Relaxed structures: Fm-3m Ir(100) on Fm-3m Pt(100)

1 cell of Ir(100) on 1 of Pt(100), with [01-1] along [011]; the film is strained by +2.7% and +2.7% in the plane and −1.9% along its normal. The learned potential PET-MAD placed the film on the substrate, for up to three pairs of terminations. DFT then relaxed up to 6 Å on each side of the interface, with the rest of the substrate held and the rest of the film rigid, and the same atoms of each slab alone.

The interface (Ir7Pt6), relaxed in r2SCAN+rVV10:
13
Lattice="2.7828 0 0 0 2.7828 0 0 0 36" pbc="T T F"
Pt 1.392 1.393 6.573
Pt 0 0 8.486
Pt 1.39 1.391 10.447
Pt 2.782 0.004 12.394
Pt 1.391 1.399 14.351
Pt 2.782 0.012 16.335
Ir 1.391 1.405 18.235
Ir 2.782 0.014 20.098
Ir 1.391 1.405 21.983
Ir 2.782 0.014 23.868
Ir 1.392 1.405 25.762
Ir 0.001 0.012 27.658
Ir 1.395 1.401 29.425

The strained slab of Fm-3m Ir(100) alone (Ir7), relaxed in r2SCAN+rVV10:
7
Lattice="2.7828 0 0 0 2.7828 0 0 0 25.6" pbc="T T F"
Ir 1.391 1.412 7.248
Ir 2.782 0.022 9.015
Ir 1.39 1.413 10.907
Ir 2.782 0.021 12.799
Ir 1.391 1.413 14.694
Ir 0.001 0.019 16.589
Ir 1.395 1.408 18.357
